Relaxed surfaces of Mg3V7C8 (I4/m)

Miller indices refer to the conventional cell with roughly a = 13.6 Å, c = 8.2 Å. A slab's termination, or an adsorbate's site, needn't be the most stable one. Unless it was free, the lattice is the bulk crystal's, which may come from another functional.

A (110) slab (64 C, 24 Mg and 56 V atoms), relaxed in r2SCAN with the first 72 atoms held:
144
Lattice="8.2011 0 0 4.1006 9.6654 0 0 0 32.982" pbc="T T F"
Mg 2.05 4.833 12.145
Mg 6.151 4.833 12.145
Mg 8.201 9.633 12.118
Mg 8.201 0.032 12.172
C 8.201 2.105 13.026
C 4.101 2.015 13.082
V 2.021 2.202 13.115
V 6.18 2.202 13.115
C 6.15 6.827 13.121
C 10.252 6.827 13.121
V 4.101 7.039 13.171
V 8.201 7.012 13.193
C 2.049 3.857 14.14
C 6.152 3.857 14.14
C 4.101 8.642 14.088
C 8.201 8.694 14.165
V 4.101 3.784 14.324
V 8.201 3.807 14.351
V 6.196 8.638 14.36
V 10.207 8.638 14.36
V 4.101 0.982 14.738
V 6.121 5.802 14.776
V 10.281 5.802 14.776
Mg 8.201 0.974 14.87
C 4.101 5.714 14.873
C 2.106 0.941 14.986
C 6.095 0.941 14.986
C 8.201 5.769 14.963
V 2.095 2.618 15.951
V 6.106 2.618 15.951
C 4.101 2.813 16.006
C 8.201 2.89 15.954
V 8.201 7.425 15.996
Mg 4.101 7.558 16.004
C 6.207 7.674 16.037
C 10.195 7.674 16.037
Mg 4.101 4.86 16.945
Mg 2.446 0 16.978
Mg 5.755 0 16.978
Mg 8.201 4.805 17.01
C 2.106 1.991 17.919
C 6.095 1.991 17.919
C 8.201 6.853 17.949
Mg 8.201 2.108 17.952
V 4.101 2.24 17.959
C 4.101 6.776 18.001
V 6.196 7.048 18.005
V 10.207 7.048 18.005
C 4.101 3.896 18.993
C 6.207 8.724 18.969
C 10.195 8.724 18.969
C 8.201 3.952 19.082
Mg 4.101 8.691 19.086
V 2.021 3.863 19.18
V 6.18 3.863 19.18
V 8.201 8.684 19.218
V 2.095 1.027 19.596
V 6.106 1.027 19.596
V 4.101 5.858 19.604
V 8.201 5.881 19.631
C 4.101 0.971 19.791
C 6.15 5.808 19.816
C 10.252 5.808 19.816
C 8.201 1.024 19.868
V 8.201 2.626 20.785
V 4.101 2.653 20.762
C 2.049 2.838 20.835
C 6.152 2.838 20.835
V 6.121 7.464 20.841
V 10.281 7.464 20.841
C 4.101 7.561 20.93
C 8.201 7.651 20.874
Mg 1.562 0.048 7.299
Mg 6.64 0.048 7.299
Mg 8.201 4.874 7.262
Mg 4.101 5.021 7.29
Mg 4.101 2.066 8.198
C 8.201 6.765 8.226
C 1.95 1.95 8.312
C 6.251 1.95 8.312
C 4.101 6.89 8.303
V 8.201 2.148 8.485
V 6.136 6.947 8.507
V 10.267 6.947 8.507
C 4.101 3.941 9.293
C 8.201 3.888 9.301
C 6.086 8.7 9.278
Mg 8.201 8.683 9.302
C 10.316 8.7 9.278
V 2.076 3.829 9.471
V 6.125 3.829 9.471
V 4.101 8.644 9.574
V 2.044 1.001 9.992
V 6.157 1.001 9.992
V 4.101 5.841 10.027
V 8.201 5.829 9.976
C 4.101 1.006 10.207
C 8.201 0.989 10.156
C 6.152 5.818 10.154
C 10.25 5.818 10.154
V 4.101 2.641 11.105
V 8.201 2.701 11.138
C 2.06 2.844 11.163
C 6.141 2.844 11.163
V 6.193 7.481 11.207
V 10.209 7.481 11.207
C 4.101 7.655 11.225
C 8.201 7.572 11.261
Mg 2.074 4.809 21.827
Mg 6.127 4.809 21.827
Mg 4.101 9.611 21.792
Mg 4.101 0.017 21.876
C 8.201 1.991 22.732
C 4.101 2.071 22.708
V 2.09 2.164 22.748
V 6.111 2.164 22.748
C 6.157 6.812 22.777
C 10.245 6.812 22.777
V 4.101 6.978 22.813
V 8.201 7.038 22.854
C 8.201 8.616 23.821
C 2.054 3.804 23.857
C 6.148 3.804 23.857
C 4.101 8.649 23.877
V 8.201 3.78 24.018
V 4.101 3.773 24.103
V 6.125 8.625 24.08
V 10.278 8.625 24.08
V 8.201 0.971 24.368
V 6.184 5.796 24.412
V 10.218 5.796 24.412
C 8.201 5.704 24.475
C 1.98 0.934 24.63
C 6.221 0.934 24.63
C 4.101 5.707 24.617
Mg 4.101 0.925 24.684
V 2.007 2.587 25.45
V 6.195 2.587 25.45
V 4.101 7.344 25.455
C 8.201 2.681 25.642
C 6.036 7.528 25.616
C 10.366 7.528 25.616
C 4.101 2.851 25.734
Mg 8.201 7.443 25.752

A (110) slab (64 C, 24 Mg and 56 V atoms), relaxed in r2SCAN with the first 76 atoms held:
144
Lattice="8.2011 0 0 4.1006 9.6654 0 0 0 33.9232" pbc="T T F"
Mg 4.101 0.032 12.14
Mg 2.05 4.833 12.113
Mg 6.151 4.833 12.113
Mg 4.101 9.633 12.085
C 8.201 2.015 13.049
C 4.101 2.105 12.994
V 2.08 2.202 13.082
V 6.121 2.202 13.082
C 6.152 6.827 13.088
C 10.25 6.827 13.088
V 8.201 7.039 13.138
V 4.101 7.012 13.161
C 2.051 3.857 14.107
C 6.15 3.857 14.107
C 8.201 8.642 14.056
C 4.101 8.694 14.133
V 4.101 3.807 14.319
V 8.201 3.784 14.292
V 6.106 8.638 14.328
V 10.296 8.638 14.328
V 8.201 0.982 14.705
V 6.18 5.802 14.744
V 10.222 5.802 14.744
Mg 4.101 0.974 14.838
C 8.201 5.714 14.841
C 4.101 5.769 14.931
C 1.994 0.941 14.954
C 6.207 0.941 14.954
V 2.006 2.618 15.918
V 6.196 2.618 15.918
C 4.101 2.89 15.922
C 8.201 2.813 15.974
V 4.101 7.425 15.964
Mg 8.201 7.558 15.971
C 6.095 7.674 16.004
C 10.307 7.674 16.004
Mg 1.654 0 16.945
Mg 6.547 0 16.945
Mg 8.201 4.86 16.913
Mg 4.101 4.805 16.978
C 1.994 1.991 17.887
C 6.207 1.991 17.887
Mg 4.101 2.108 17.92
V 8.201 2.24 17.927
C 4.101 6.853 17.917
C 8.201 6.776 17.969
V 6.106 7.048 17.973
V 10.296 7.048 17.973
C 6.095 8.724 18.937
C 10.307 8.724 18.937
C 8.201 3.896 18.96
C 4.101 3.952 19.05
V 2.08 3.863 19.147
V 6.121 3.863 19.147
Mg 8.201 8.691 19.053
V 4.101 8.684 19.185
V 2.006 1.027 19.563
V 6.196 1.027 19.563
V 4.101 5.881 19.599
V 8.201 5.858 19.572
C 4.101 1.024 19.835
C 8.201 0.971 19.758
C 6.152 5.808 19.783
C 10.25 5.808 19.783
V 8.201 2.653 20.73
V 4.101 2.626 20.752
C 2.051 2.838 20.803
C 6.15 2.838 20.803
V 6.18 7.464 20.809
V 10.222 7.464 20.809
C 4.101 7.651 20.841
C 8.201 7.561 20.897
Mg 8.201 0.032 21.805
Mg 2.05 4.833 21.778
Mg 6.151 4.833 21.778
Mg 8.201 9.633 21.751
Mg 2.547 0.153 7.274
Mg 5.654 0.153 7.274
Mg 8.201 2.197 8.182
C 4.101 6.772 8.16
C 8.201 6.929 8.225
C 2.14 2.049 8.293
C 6.061 2.049 8.293
V 6.184 7.027 8.435
V 10.218 7.027 8.435
V 4.101 2.212 8.486
C 6.216 8.741 9.221
C 10.186 8.741 9.221
C 4.101 3.893 9.315
Mg 4.101 8.701 9.268
C 8.201 3.934 9.448
V 2.031 3.813 9.503
V 6.17 3.813 9.503
V 8.201 8.685 9.545
V 4.101 5.851 9.814
V 8.201 5.856 9.878
V 2.043 1.005 9.973
V 6.158 1.005 9.973
C 6.146 5.842 10.034
C 10.256 5.842 10.034
C 4.101 0.996 10.125
C 8.201 1.015 10.163
V 8.201 2.634 11.095
V 4.101 2.676 11.119
C 2.044 2.858 11.161
C 6.157 2.858 11.161
V 6.11 7.484 11.162
V 10.292 7.484 11.162
C 4.101 7.562 11.215
C 8.201 7.647 11.179
C 4.101 1.999 22.689
C 8.201 2.077 22.66
V 2.007 2.185 22.706
V 6.194 2.185 22.706
C 6.142 6.834 22.772
C 10.26 6.834 22.772
V 4.101 7.044 22.84
V 8.201 6.966 22.791
C 2.051 3.847 23.743
C 6.15 3.847 23.743
C 4.101 8.647 23.762
C 8.201 8.672 23.832
V 4.101 3.809 23.877
V 8.201 3.812 23.946
V 6.184 8.653 24.04
V 10.218 8.653 24.04
V 4.101 1.028 24.341
V 6.116 5.796 24.443
V 10.286 5.796 24.443
C 2.118 0.986 24.57
C 6.083 0.986 24.57
Mg 8.201 0.96 24.635
C 4.101 5.712 24.621
C 8.201 5.729 24.633
V 2.072 2.679 25.38
V 6.129 2.679 25.38
V 8.201 7.424 25.45
C 4.101 2.738 25.579
C 6.281 7.658 25.613
C 10.121 7.658 25.613
C 8.201 2.86 25.68
Mg 4.101 7.585 25.727
Mg 4.101 4.602 26.611
Mg 8.201 4.727 26.669

A (100) slab (64 C, 24 Mg and 56 V atoms), relaxed in r2SCAN with the first 55 atoms held:
144
Lattice="8.2011 0 0 0 13.669 0 0 0 28.1903" pbc="T T F"
V 0 4.549 11.536
V 4.101 11.391 11.591
V 2.095 2.577 11.826
V 6.106 2.577 11.826
V 2.021 9.38 11.876
V 6.18 9.38 11.876
C 4.101 2.676 12.003
C 0 2.767 12.02
C 0 9.387 12.007
C 4.101 9.489 12.031
C 2.106 0.743 12.774
C 6.095 0.743 12.774
C 2.051 7.555 12.801
C 6.15 7.555 12.801
Mg 0 0.802 12.88
V 4.101 0.89 12.979
V 0 7.634 12.983
V 4.101 7.669 12.986
V 2.08 5.66 13.247
V 6.121 5.66 13.247
C 4.101 5.528 13.253
V 2.095 12.544 13.278
V 6.106 12.544 13.278
C 0 5.504 13.356
C 4.101 12.367 13.377
C 0 12.349 13.468
Mg 0 3.375 14.122
Mg 4.101 3.459 14.114
Mg 0 10.248 14.076
Mg 4.101 10.255 14.16
C 4.101 8.154 14.768
C 4.101 1.33 14.88
C 0 8.137 14.86
V 2.021 1.175 14.989
V 6.18 1.175 14.989
C 0 1.306 14.983
V 2.006 7.959 14.958
V 6.196 7.959 14.958
V 0 12.834 15.25
V 0 5.945 15.257
V 4.101 12.869 15.253
Mg 4.101 6.033 15.356
C 2.049 12.948 15.435
C 6.152 12.948 15.435
C 1.994 6.092 15.462
C 6.207 6.092 15.462
C 4.101 4.067 16.216
C 0 4.159 16.233
C 0 11.014 16.205
C 4.101 11.117 16.229
V 2.006 4.257 16.411
V 6.196 4.257 16.411
V 2.08 11.123 16.361
V 6.121 11.123 16.361
V 0 9.112 16.645
Mg 0 9.927 7.153
Mg 4.101 10.08 7.226
Mg 0 3.389 7.318
C 0 1.311 7.714
C 4.101 1.164 8.047
C 4.101 8.065 8.047
C 0 8.027 8.056
Mg 0 12.847 8.18
V 2.08 1.077 8.259
V 6.121 1.077 8.259
V 2.064 7.972 8.293
V 6.137 7.972 8.293
V 0 6.061 8.596
C 2.058 6.095 8.649
C 6.143 6.095 8.649
V 4.101 12.825 8.602
V 4.101 6.11 8.749
C 2.105 12.948 8.733
C 6.097 12.948 8.733
C 0 10.885 9.203
C 4.101 4.201 9.319
C 4.101 10.964 9.334
C 0 4.269 9.368
V 2.037 4.303 9.55
V 6.164 4.303 9.55
V 2.105 11.07 9.555
V 6.096 11.07 9.555
Mg 0 2.14 9.846
V 4.101 2.336 9.761
C 2.116 2.07 9.936
C 6.085 2.07 9.936
V 0 9.123 9.858
V 4.101 9.089 9.918
C 2.042 8.917 9.987
C 6.159 8.917 9.987
Mg 2.084 6.826 10.751
Mg 6.118 6.826 10.751
Mg 2.449 13.665 10.753
Mg 5.752 13.665 10.753
C 2.045 4.722 11.434
C 6.156 4.722 11.434
Mg 0 11.499 11.446
C 2.104 11.57 11.436
C 6.097 11.57 11.436
V 4.101 4.585 11.507
V 0 2.245 16.733
V 4.101 2.286 16.697
C 2.056 2.111 16.807
C 6.145 2.111 16.807
C 1.995 8.921 16.791
C 6.206 8.921 16.791
Mg 4.101 9.008 16.768
Mg 1.678 6.829 17.48
Mg 6.523 6.829 17.48
Mg 2.033 13.665 17.48
Mg 6.168 13.665 17.48
C 1.991 4.767 18.299
C 6.21 4.767 18.299
C 2.057 11.551 18.28
C 6.144 11.551 18.28
Mg 4.101 4.703 18.396
V 0 11.374 18.397
V 0 4.522 18.471
V 4.101 11.325 18.457
V 1.998 9.399 18.649
V 6.203 9.399 18.649
V 2.06 2.555 18.683
V 6.141 2.555 18.683
C 4.101 2.58 18.873
C 0 2.656 18.92
C 0 9.492 18.881
C 4.101 9.576 18.988
V 0 0.737 19.452
C 2 7.558 19.509
C 6.201 7.558 19.509
C 2.045 0.746 19.558
C 6.156 0.746 19.558
V 4.101 0.784 19.633
V 0 7.627 19.551
V 2.039 12.572 19.933
V 6.162 12.572 19.933
V 2.023 5.757 19.986
V 6.178 5.757 19.986
Mg 4.101 7.702 20.102
C 0 12.48 20.121
C 4.101 12.485 20.14
C 0 5.662 20.198
C 4.101 5.537 20.531
Mg 4.101 3.455 20.931
